Relaxed structures: P63/mcm Zr5Si3(10-10) on P-6m2 NbN(10-11)

2 cells of Zr5Si3(10-10) on 8 of NbN(10-11), with [1-210] along [11-2-3]; the film is strained by +3.2% and −0.9% in the plane and −0.7% along its normal. The learned potential PET-MAD placed the film on the substrate, for up to three pairs of terminations. DFT then relaxed up to 6 Å on each side of the interface, with the rest of the substrate held and the rest of the film rigid, and the same atoms of each slab alone.

The interface (56 N, 56 Nb, 24 Si and 40 Zr atoms), relaxed in r2SCAN+rVV10:
176
Lattice="-2.9481 7.6866 0 -10.3182 -3.8433 0 0 0 40.32" pbc="T T F"
N -10.318 -0.96 7.395
N -7.37 -0.96 7.395
N -4.422 -0.96 7.395
N -11.792 2.883 7.395
N -8.844 2.883 7.395
N -5.896 2.883 7.395
N -2.948 2.883 7.395
N -4.422 6.727 7.395
Nb -8.837 -2.438 7.641
Nb -10.311 1.405 7.641
Nb -7.363 1.405 7.641
Nb -4.415 1.405 7.641
Nb -1.467 1.405 7.641
Nb -8.837 5.249 7.641
Nb -5.889 5.249 7.641
Nb -2.941 5.249 7.641
N -10.317 -2.997 9.221
N -11.791 0.846 9.221
N -8.843 0.846 9.221
N -5.895 0.846 9.221
N -2.947 0.846 9.221
N -10.317 4.69 9.221
N -7.369 4.69 9.221
N -4.421 4.69 9.221
Nb -10.316 -0.805 9.517
Nb -7.368 -0.805 9.517
Nb -4.42 -0.805 9.517
Nb -11.79 3.038 9.517
Nb -8.842 3.038 9.517
Nb -5.894 3.038 9.517
Nb -2.946 3.038 9.517
Nb -4.42 6.882 9.517
N -8.844 -1.306 11.132
N -5.896 -1.306 11.132
N -10.318 2.537 11.132
N -7.37 2.537 11.132
N -4.422 2.537 11.132
N -1.474 2.537 11.132
N -5.896 6.381 11.132
N -2.948 6.381 11.132
Nb -10.317 -2.94 11.445
Nb -11.791 0.904 11.445
Nb -8.843 0.904 11.445
Nb -5.895 0.904 11.445
Nb -2.947 0.903 11.445
Nb -10.317 4.747 11.445
Nb -7.369 4.747 11.445
Nb -4.421 4.747 11.445
N -10.318 0.394 13.035
N -7.37 0.394 13.035
N -4.422 0.394 13.035
N -1.474 0.394 13.035
N -11.792 4.238 13.035
N -8.844 4.238 13.035
N -5.896 4.238 13.035
N -2.948 4.238 13.035
Nb -8.844 -1.245 13.353
Nb -5.896 -1.245 13.353
Nb -10.318 2.599 13.353
Nb -7.37 2.599 13.353
Nb -4.422 2.599 13.353
Nb -1.474 2.599 13.353
Nb -5.896 6.442 13.353
Nb -2.948 6.442 13.353
N -7.363 -1.757 14.927
N -10.32 -1.738 14.939
N -11.796 2.096 14.93
N -5.89 2.091 14.95
N -4.43 5.948 14.94
N -8.832 2.081 14.953
N -2.952 2.108 14.955
N -7.364 5.93 14.956
Nb -11.795 4.298 15.235
Nb -7.362 0.447 15.257
Nb -10.315 0.46 15.26
Nb -4.413 0.454 15.277
Nb -1.484 0.474 15.259
Nb -8.829 4.277 15.262
Nb -5.897 4.298 15.271
Nb -2.953 4.31 15.26
N -8.829 -0.061 16.839
N -5.874 -0.07 16.828
N -10.309 3.772 16.793
N -4.429 3.834 16.837
N -2.957 7.675 16.801
N -2.954 -0.002 16.887
N -7.362 3.77 16.885
N -1.48 3.837 16.855
Nb -7.358 -1.737 17.135
Nb -10.323 -1.659 17.169
Nb -8.82 2.106 17.209
Nb -5.884 2.141 17.203
Nb -11.804 2.168 17.154
Nb -2.939 2.197 17.218
Nb -7.349 5.958 17.221
Nb -4.46 6.067 17.177
N -8.829 -2.212 18.563
N -3.013 5.65 18.694
N -7.308 1.555 18.755
N -10.273 1.659 18.796
N -4.407 1.778 18.764
N -1.44 1.813 18.825
N -8.865 5.41 18.803
N -5.967 5.634 18.887
Nb -10.311 -3.786 19.023
Nb -5.806 -0.101 18.991
Nb -10.369 3.81 19.002
Nb -4.469 3.998 18.991
Nb -8.722 -0.16 19.118
Nb -1.563 4.035 19.116
Nb -2.937 0.158 19.226
Nb -7.371 3.738 19.198
Zr -9.72 1.654 21.074
Zr -0.921 2.141 21.104
Zr -6.417 0.665 21.303
Zr -4.199 3.102 21.298
Zr -9.182 5.083 21.3
Zr -6.5 5.726 21.317
Zr -3.901 6.46 21.511
Zr -11.815 3.967 21.721
Si -8.62 -0.855 21.846
Si -1.872 4.613 21.912
Si -3.235 0.71 22.02
Si -7.231 3.108 22.009
Si -5.53 -0.912 23.489
Si -9.918 2.92 23.519
Si -4.876 4.722 23.52
Si -0.513 0.9 23.554
Zr -10.365 -0.034 23.897
Zr -7.821 1.008 23.868
Zr -5.204 1.89 23.879
Zr -2.621 2.827 23.901
Zr -7.992 -2.337 24.381
Zr -2.395 6.159 24.399
Zr -2.803 -0.541 24.478
Zr -7.611 4.356 24.477
Si -8.742 -0.408 26.171
Zr -5.788 -0.436 26.172
Si -3.583 1.513 26.171
Zr -0.629 1.486 26.172
Zr -9.778 2.321 26.172
Si -6.821 2.294 26.172
Zr -4.619 4.243 26.172
Si -1.662 4.216 26.172
Zr -7.974 -2.41 27.904
Zr -2.815 -0.489 27.904
Zr -7.59 4.296 27.905
Zr -2.431 6.218 27.905
Zr -10.362 -0.017 28.477
Zr -7.782 0.943 28.474
Zr -5.202 1.904 28.477
Zr -2.622 2.865 28.474
Si -5.599 -0.91 28.83
Si -0.439 1.012 28.83
Si -9.967 2.795 28.832
Si -4.808 4.717 28.832
Si -8.499 -1.03 30.396
Si -3.34 0.892 30.396
Si -7.068 2.917 30.393
Si -1.909 4.839 30.393
Zr -11.838 3.828 30.689
Zr -9.257 4.787 30.691
Zr -6.679 5.75 30.689
Zr -4.098 6.709 30.691
Zr -6.119 0.45 31.313
Zr -9.448 1.437 31.311
Zr -0.96 2.372 31.313
Zr -4.288 3.359 31.311
Si -5.363 -1.53 32.945
Si -0.203 0.391 32.945
Si -10.21 3.417 32.944
Si -5.051 5.339 32.944
Zr -8.252 -1.694 32.968
Zr -3.093 0.228 32.968
Zr -7.322 3.578 32.966
Zr -2.163 5.5 32.966

The strained slab of P63/mcm Zr5Si3(10-10) alone (24 Si and 40 Zr atoms), relaxed in r2SCAN+rVV10:
64
Lattice="-2.9481 7.6866 0 -10.3182 -3.8433 0 0 0 25.6" pbc="T T F"
Zr -11.204 -1.522 6.947
Zr -6.044 0.4 6.947
Zr -9.436 1.581 6.947
Zr -4.277 3.502 6.947
Si -8.466 -0.979 7.404
Si -3.307 0.943 7.404
Si -12.174 1.038 7.405
Si -7.015 2.959 7.404
Zr -11.794 3.872 7.396
Zr -9.214 4.833 7.401
Zr -6.635 5.794 7.396
Zr -4.056 6.755 7.401
Si -10.7 -2.828 9.277
Si -5.541 -0.906 9.278
Si -9.94 2.886 9.278
Si -4.781 4.808 9.278
Zr -10.32 0.029 9.559
Zr -7.741 0.99 9.553
Zr -5.161 1.951 9.559
Zr -2.581 2.912 9.553
Zr -7.949 -2.322 10.116
Zr -2.79 -0.4 10.116
Zr -12.691 2.38 10.117
Zr -7.532 4.301 10.117
Si -8.7 -0.362 11.884
Zr -5.746 -0.389 11.884
Si -11.939 0.419 11.885
Zr -0.587 1.533 11.884
Si -3.541 1.56 11.884
Si -6.78 2.341 11.885
Zr -9.736 2.368 11.884
Zr -4.577 4.29 11.884
Zr -7.933 -2.364 13.616
Zr -2.774 -0.442 13.616
Zr -12.708 2.421 13.617
Zr -7.549 4.343 13.617
Zr -10.32 0.029 14.189
Zr -7.74 0.99 14.187
Zr -5.161 1.951 14.189
Zr -2.581 2.911 14.187
Si -10.716 -2.785 14.542
Si -5.557 -0.863 14.542
Si -9.925 2.842 14.544
Si -4.766 4.763 14.544
Si -8.457 -0.983 16.108
Si -3.298 0.939 16.108
Si -12.186 1.042 16.105
Si -7.027 2.964 16.105
Zr -11.796 3.875 16.401
Zr -9.215 4.834 16.403
Zr -6.637 5.796 16.401
Zr -4.056 6.756 16.403
Zr -11.237 -1.425 17.025
Zr -6.078 0.497 17.025
Zr -9.406 1.484 17.023
Zr -4.247 3.405 17.023
Si -10.48 -3.405 18.657
Zr -8.21 -1.647 18.68
Si -5.321 -1.484 18.657
Zr -3.051 0.275 18.68
Zr -12.439 1.703 18.678
Si -10.168 3.464 18.656
Zr -7.28 3.625 18.678
Si -5.009 5.386 18.656

The interface (56 N, 56 Nb, 24 Si and 40 Zr atoms), relaxed in r2SCAN+rVV10:
176
Lattice="-2.9481 7.6866 0 -10.3182 -3.8433 0 0 0 40.32" pbc="T T F"
N -10.318 -0.96 7.252
N -7.37 -0.96 7.252
N -4.422 -0.96 7.252
N -11.792 2.883 7.252
N -8.844 2.883 7.252
N -5.896 2.883 7.252
N -2.948 2.883 7.252
N -4.422 6.727 7.252
Nb -8.837 -2.438 7.497
Nb -10.311 1.405 7.497
Nb -7.363 1.405 7.497
Nb -4.415 1.405 7.497
Nb -1.467 1.405 7.497
Nb -8.837 5.249 7.497
Nb -5.889 5.249 7.497
Nb -2.941 5.249 7.497
N -10.317 -2.997 9.077
N -11.791 0.846 9.077
N -8.843 0.846 9.077
N -5.895 0.846 9.077
N -2.947 0.846 9.077
N -10.317 4.69 9.077
N -7.369 4.69 9.077
N -4.421 4.69 9.077
Nb -10.316 -0.805 9.373
Nb -7.368 -0.805 9.373
Nb -4.42 -0.805 9.373
Nb -11.79 3.038 9.373
Nb -8.842 3.038 9.373
Nb -5.894 3.038 9.373
Nb -2.946 3.038 9.373
Nb -4.42 6.882 9.373
N -8.844 -1.306 10.988
N -5.896 -1.306 10.988
N -10.318 2.537 10.988
N -7.37 2.537 10.988
N -4.422 2.537 10.988
N -1.474 2.537 10.988
N -5.896 6.381 10.988
N -2.948 6.381 10.988
Nb -10.317 -2.94 11.302
Nb -11.791 0.904 11.302
Nb -8.843 0.904 11.302
Nb -5.895 0.904 11.302
Nb -2.947 0.903 11.302
Nb -10.317 4.747 11.302
Nb -7.369 4.747 11.302
Nb -4.421 4.747 11.302
N -10.318 0.394 12.892
N -7.37 0.394 12.892
N -4.422 0.394 12.892
N -1.474 0.394 12.892
N -11.792 4.238 12.892
N -8.844 4.238 12.892
N -5.896 4.238 12.892
N -2.948 4.238 12.892
Nb -8.844 -1.245 13.21
Nb -5.896 -1.245 13.21
Nb -10.318 2.599 13.21
Nb -7.37 2.599 13.21
Nb -4.422 2.599 13.21
Nb -1.474 2.599 13.21
Nb -5.896 6.442 13.21
Nb -2.948 6.442 13.21
N -10.315 -1.758 14.814
N -7.37 -1.743 14.811
N -11.789 2.092 14.784
N -8.845 2.096 14.794
N -5.898 2.097 14.795
N -2.945 2.085 14.806
N -7.373 5.945 14.804
N -4.421 5.938 14.794
Nb -10.312 0.436 15.114
Nb -7.371 0.453 15.117
Nb -4.425 0.455 15.118
Nb -1.47 0.455 15.125
Nb -11.79 4.311 15.122
Nb -8.845 4.313 15.121
Nb -5.902 4.299 15.108
Nb -2.946 4.279 15.107
N -8.845 -0.044 16.707
N -5.901 -0.021 16.705
N -2.945 -0.05 16.703
N -10.314 3.833 16.695
N -7.383 3.827 16.713
N -4.413 3.782 16.687
N -1.463 3.771 16.701
N -2.941 7.646 16.712
Nb -11.791 2.132 16.978
Nb -8.85 2.168 17.01
Nb -5.907 2.196 17.015
Nb -4.426 5.963 17.005
Nb -10.308 -1.709 17.101
Nb -7.37 -1.665 17.088
Nb -2.935 2.138 17.065
Nb -7.388 6 17.06
N -10.342 1.696 18.445
N -2.943 5.475 18.429
N -7.426 1.727 18.547
N -4.417 1.704 18.459
N -5.894 5.459 18.48
N -8.81 -2.14 18.729
N -5.893 -2.05 18.665
N -1.44 1.635 18.712
Nb -2.901 -0.113 18.947
Nb -8.914 0.098 18.948
Nb -5.882 0.203 18.906
Nb -10.324 3.804 18.927
Nb -13.166 3.708 18.956
Nb -4.439 3.864 19.012
Nb -1.54 3.917 18.957
Nb -7.417 3.858 19.062
Si -5.489 2.344 21.009
Si -4.298 6.264 21.012
Zr -8.626 -2.009 21.114
Si -10.526 0.176 21.144
Zr -1.156 1.408 21.08
Zr -5.921 -1.337 21.174
Si -9.191 3.7 21.218
Zr -8.019 1.33 21.545
Zr -3.721 0.313 21.619
Zr -11.718 2.609 21.905
Zr -3.209 3.754 21.992
Zr -6.537 4.576 22.003
Si -9.598 -3.085 23.592
Si -7.59 -0.465 23.567
Si -4.504 -1.213 23.71
Zr -10.534 -0.405 23.691
Zr -5.465 1.609 23.666
Si -2.461 1.652 23.655
Zr -9.583 4.5 23.698
Zr -4.452 6.61 23.678
Zr -8.423 1.629 25.311
Zr -11.784 2.585 25.339
Zr -3.266 3.598 25.378
Zr -6.581 4.523 25.398
Zr -8.621 -1.722 25.943
Zr -6.042 -0.762 25.943
Zr -3.462 0.199 25.943
Zr -0.883 1.16 25.943
Si -10.812 0.145 26.314
Si -5.653 2.066 26.314
Si -9.381 4.099 26.313
Si -4.222 6.021 26.313
Si -7.908 0.257 27.843
Si -2.749 2.179 27.843
Si -12.285 3.987 27.844
Si -7.126 5.909 27.844
Zr -10.096 2.123 28.217
Zr -7.517 3.084 28.215
Zr -4.936 4.044 28.217
Zr -2.358 5.005 28.215
Zr -6.959 -2.203 28.779
Zr -10.287 -1.24 28.78
Zr -1.8 -0.281 28.779
Zr -5.128 0.682 28.78
Si -11.038 0.728 30.527
Zr -8.106 0.746 30.479
Si -5.879 2.65 30.527
Zr -2.947 2.668 30.479
Zr -12.093 3.499 30.479
Si -9.154 3.515 30.527
Zr -6.934 5.421 30.479
Si -3.995 5.437 30.527
Zr -6.957 -2.208 32.292
Zr -10.289 -1.236 32.289
Zr -1.798 -0.286 32.292
Zr -5.129 0.686 32.289
Zr -10.095 2.127 32.765
Zr -7.52 3.082 32.758
Zr -4.936 4.048 32.765
Zr -2.361 5.003 32.758
Si -7.917 0.266 33.119
Si -2.758 2.187 33.119
Si -12.281 3.976 33.123
Si -7.122 5.898 33.123

The strained slab of P63/mcm Zr5Si3(10-10) alone (24 Si and 40 Zr atoms), relaxed in r2SCAN+rVV10:
64
Lattice="-2.9481 7.6866 0 -10.3182 -3.8433 0 0 0 25.6" pbc="T T F"
Si -10.783 0.089 6.75
Si -5.624 2.01 6.75
Si -9.375 4.091 6.75
Si -4.216 6.012 6.75
Zr -8.605 -1.753 7.102
Zr -6.025 -0.793 7.121
Zr -3.446 0.168 7.102
Zr -0.866 1.129 7.121
Zr -8.425 1.628 7.611
Zr -11.732 2.551 7.611
Zr -3.266 3.55 7.611
Zr -6.573 4.473 7.611
Si -9.541 -3.147 9.356
Si -4.382 -1.225 9.356
Zr -10.579 -0.433 9.395
Si -7.668 -0.36 9.356
Zr -5.42 1.489 9.395
Si -2.509 1.562 9.356
Zr -9.579 4.613 9.395
Zr -4.42 6.534 9.395
Zr -8.423 1.622 11.095
Zr -11.735 2.558 11.095
Zr -3.264 3.544 11.095
Zr -6.576 4.48 11.095
Zr -8.604 -1.754 11.664
Zr -6.025 -0.794 11.664
Zr -3.445 0.168 11.664
Zr -0.865 1.128 11.664
Si -10.795 0.113 12.035
Si -5.636 2.035 12.035
Si -9.364 4.068 12.034
Si -4.205 5.989 12.034
Si -7.891 0.226 13.564
Si -2.732 2.148 13.564
Si -12.268 3.956 13.565
Si -7.109 5.877 13.565
Zr -10.079 2.091 13.938
Zr -7.5 3.052 13.936
Zr -4.919 4.013 13.938
Zr -2.341 4.974 13.936
Zr -6.942 -2.235 14.5
Zr -10.27 -1.271 14.501
Zr -1.783 -0.313 14.5
Zr -5.111 0.65 14.501
Si -11.021 0.697 16.248
Zr -8.089 0.714 16.2
Si -5.862 2.618 16.248
Zr -2.93 2.636 16.2
Zr -12.076 3.467 16.201
Si -9.137 3.483 16.248
Zr -6.917 5.389 16.201
Si -3.978 5.405 16.248
Zr -6.94 -2.239 18.013
Zr -10.271 -1.267 18.011
Zr -1.781 -0.317 18.013
Zr -5.112 0.654 18.011
Zr -10.078 2.095 18.486
Zr -7.503 3.05 18.479
Zr -4.919 4.017 18.486
Zr -2.344 4.972 18.479
Si -7.9 0.234 18.84
Si -2.741 2.156 18.84
Si -12.264 3.945 18.844
Si -7.104 5.866 18.844

The interface (56 N, 56 Nb, 24 Si and 40 Zr atoms), relaxed in r2SCAN+rVV10:
176
Lattice="-2.9481 7.6866 0 -10.3182 -3.8433 0 0 0 40.32" pbc="T T F"
N -10.318 -0.96 7.383
N -7.37 -0.96 7.383
N -4.422 -0.96 7.383
N -11.792 2.883 7.383
N -8.844 2.883 7.383
N -5.896 2.883 7.383
N -2.948 2.883 7.383
N -4.422 6.727 7.383
Nb -8.837 -2.438 7.629
Nb -10.311 1.405 7.629
Nb -7.363 1.405 7.629
Nb -4.415 1.405 7.629
Nb -1.467 1.405 7.629
Nb -8.837 5.249 7.629
Nb -5.889 5.249 7.629
Nb -2.941 5.249 7.629
N -10.317 -2.997 9.209
N -11.791 0.846 9.209
N -8.843 0.846 9.209
N -5.895 0.846 9.209
N -2.947 0.846 9.209
N -10.317 4.69 9.209
N -7.369 4.69 9.209
N -4.421 4.69 9.209
Nb -10.316 -0.805 9.505
Nb -7.368 -0.805 9.505
Nb -4.42 -0.805 9.505
Nb -11.79 3.038 9.505
Nb -8.842 3.038 9.505
Nb -5.894 3.038 9.505
Nb -2.946 3.038 9.505
Nb -4.42 6.882 9.505
N -8.844 -1.306 11.12
N -5.896 -1.306 11.12
N -10.318 2.537 11.12
N -7.37 2.537 11.12
N -4.422 2.537 11.12
N -1.474 2.537 11.12
N -5.896 6.381 11.12
N -2.948 6.381 11.12
Nb -10.317 -2.94 11.433
Nb -11.791 0.904 11.433
Nb -8.843 0.904 11.433
Nb -5.895 0.904 11.433
Nb -2.947 0.903 11.433
Nb -10.317 4.747 11.433
Nb -7.369 4.747 11.433
Nb -4.421 4.747 11.433
N -10.318 0.394 13.023
N -7.37 0.394 13.023
N -4.422 0.394 13.023
N -1.474 0.394 13.023
N -11.792 4.238 13.023
N -8.844 4.238 13.023
N -5.896 4.238 13.023
N -2.948 4.238 13.023
Nb -8.844 -1.245 13.342
Nb -5.896 -1.245 13.342
Nb -10.318 2.599 13.342
Nb -7.37 2.599 13.342
Nb -4.422 2.599 13.342
Nb -1.474 2.599 13.342
Nb -5.896 6.442 13.342
Nb -2.948 6.442 13.342
N -10.321 -1.75 14.937
N -7.368 -1.758 14.936
N -11.791 2.099 14.922
N -8.841 2.088 14.931
N -5.899 2.094 14.936
N -2.95 2.103 14.925
N -7.371 5.937 14.937
N -4.431 5.943 14.937
Nb -10.317 0.449 15.247
Nb -4.423 0.456 15.249
Nb -11.797 4.298 15.244
Nb -8.842 4.288 15.249
Nb -2.955 4.312 15.239
Nb -7.366 0.442 15.252
Nb -1.479 0.458 15.252
Nb -5.898 4.301 15.254
N -8.836 -0.069 16.837
N -5.902 -0.052 16.832
N -2.951 -0.014 16.837
N -10.319 3.782 16.83
N -4.438 3.832 16.847
N -1.473 3.827 16.813
N -2.961 7.643 16.824
N -7.366 3.801 16.856
Nb -11.791 2.162 17.136
Nb -2.954 2.212 17.139
Nb -10.331 -1.696 17.195
Nb -7.365 -1.737 17.181
Nb -8.841 2.133 17.164
Nb -5.906 2.164 17.166
Nb -7.357 5.996 17.185
Nb -4.453 5.995 17.19
N -10.294 1.706 18.636
N -4.429 1.75 18.572
N -8.83 5.464 18.604
N -2.978 5.507 18.636
N -1.522 1.824 18.683
N -8.85 -2.28 18.772
N -7.38 1.665 18.803
N -5.953 5.606 18.87
Nb -5.839 0.013 19.049
Nb -8.83 -0.085 19.053
Nb -11.767 0.149 19.068
Nb -2.972 0.198 19.058
Nb -10.216 3.765 19.131
Nb -7.396 3.854 19.096
Nb -3.025 7.584 19.052
Nb -4.429 3.84 19.195
Zr -7.574 1.49 21.14
Zr -6.61 6.088 21.147
Zr -9.015 -2.83 21.199
Si -6.629 -1.267 21.197
Si -4.734 1.18 21.176
Si -10.051 -0.319 21.283
Si -1.399 0.213 21.293
Zr -2.417 2.758 21.316
Zr -5.48 3.285 22.801
Zr -8.863 4.305 22.79
Zr -10.703 1.483 22.978
Zr -3.655 6.075 22.965
Zr -10.855 -1.978 23.511
Zr -8.288 -0.923 23.471
Zr -5.706 -0.056 23.503
Zr -3.12 0.811 23.474
Si -7.893 1.871 23.844
Si -11.629 3.91 23.818
Si -6.47 5.713 23.842
Si -2.738 3.673 23.874
Si -6.435 -2.044 25.346
Si -4.987 1.942 25.348
Si -1.258 -0.127 25.382
Si -10.16 0.024 25.379
Zr -12.34 1.877 25.747
Zr -9.765 2.854 25.74
Zr -7.185 3.794 25.749
Zr -4.6 4.731 25.75
Zr -9.202 -2.463 26.308
Zr -4.043 -0.542 26.308
Zr -7.375 0.439 26.308
Zr -2.216 2.36 26.308
Zr -10.347 0.492 28.04
Si -8.142 2.441 28.04
Zr -5.188 2.414 28.04
Si -11.38 3.222 28.041
Si -2.983 4.363 28.04
Si -6.221 5.144 28.041
Zr -9.178 5.171 28.041
Zr -4.019 7.092 28.041
Zr -9.2 -2.469 29.778
Zr -4.041 -0.547 29.778
Zr -7.38 0.444 29.776
Zr -2.221 2.366 29.776
Zr -12.341 1.871 30.357
Zr -9.762 2.833 30.358
Zr -7.182 3.792 30.357
Zr -4.603 4.754 30.358
Si -6.434 -1.999 30.672
Si -1.274 -0.077 30.672
Si -10.143 -0.025 30.67
Si -4.984 1.897 30.67
Si -7.902 1.831 32.346
Si -11.623 3.836 32.348
Si -2.743 3.753 32.346
Si -6.463 5.758 32.348
Zr -10.867 -1.969 32.578
Zr -8.292 -1.008 32.576
Zr -5.708 -0.047 32.578
Zr -3.133 0.914 32.576
Zr -10.659 1.338 33.003
Zr -5.5 3.259 33.003
Zr -8.87 4.331 33.006
Zr -3.711 6.253 33.006

The strained slab of P63/mcm Zr5Si3(10-10) alone (24 Si and 40 Zr atoms), relaxed in r2SCAN+rVV10:
64
Lattice="-2.9481 7.6866 0 -10.3182 -3.8433 0 0 0 25.6" pbc="T T F"
Zr -8.997 -3.202 6.897
Si -6.728 -1.432 6.911
Zr -3.837 -1.28 6.897
Si -9.986 -0.648 6.911
Si -1.568 0.489 6.911
Zr -7.718 1.121 6.897
Si -4.827 1.274 6.912
Zr -2.559 3.042 6.897
Zr -10.746 1.346 8.569
Zr -5.587 3.268 8.569
Zr -8.915 4.261 8.569
Zr -3.756 6.182 8.569
Zr -10.936 -2.001 9.177
Zr -8.357 -1.04 9.178
Zr -5.777 -0.079 9.177
Zr -3.197 0.882 9.177
Si -7.97 1.795 9.483
Si -2.811 3.717 9.482
Si -11.691 3.812 9.483
Si -6.532 5.733 9.483
Si -6.489 -2.064 11.051
Si -1.33 -0.143 11.051
Si -10.224 -0.016 11.051
Si -5.065 1.906 11.051
Zr -12.41 1.843 11.409
Zr -9.83 2.804 11.409
Zr -7.251 3.764 11.409
Zr -4.671 4.725 11.409
Zr -9.27 -2.491 11.982
Zr -4.111 -0.57 11.982
Zr -7.443 0.411 11.982
Zr -2.284 2.332 11.982
Zr -10.415 0.464 13.714
Si -8.21 2.413 13.714
Zr -5.256 2.386 13.714
Si -11.448 3.194 13.715
Si -3.051 4.335 13.714
Zr -9.246 5.143 13.714
Si -6.289 5.116 13.715
Zr -4.087 7.064 13.714
Zr -7.448 0.416 15.45
Zr -2.289 2.338 15.45
Zr -9.268 -2.497 15.452
Zr -4.109 -0.575 15.452
Zr -12.409 1.843 16.031
Zr -9.83 2.805 16.032
Zr -7.25 3.764 16.031
Zr -4.671 4.726 16.032
Si -6.502 -2.027 16.346
Si -10.211 -0.053 16.344
Si -1.342 -0.105 16.346
Si -5.052 1.869 16.344
Si -7.97 1.803 18.02
Si -2.811 3.725 18.02
Si -11.691 3.808 18.021
Si -6.532 5.73 18.021
Zr -8.36 -1.036 18.25
Zr -3.201 0.886 18.25
Zr -10.935 -1.997 18.252
Zr -5.776 -0.075 18.252
Zr -10.727 1.31 18.677
Zr -5.568 3.231 18.677
Zr -8.938 4.303 18.68
Zr -3.779 6.225 18.68
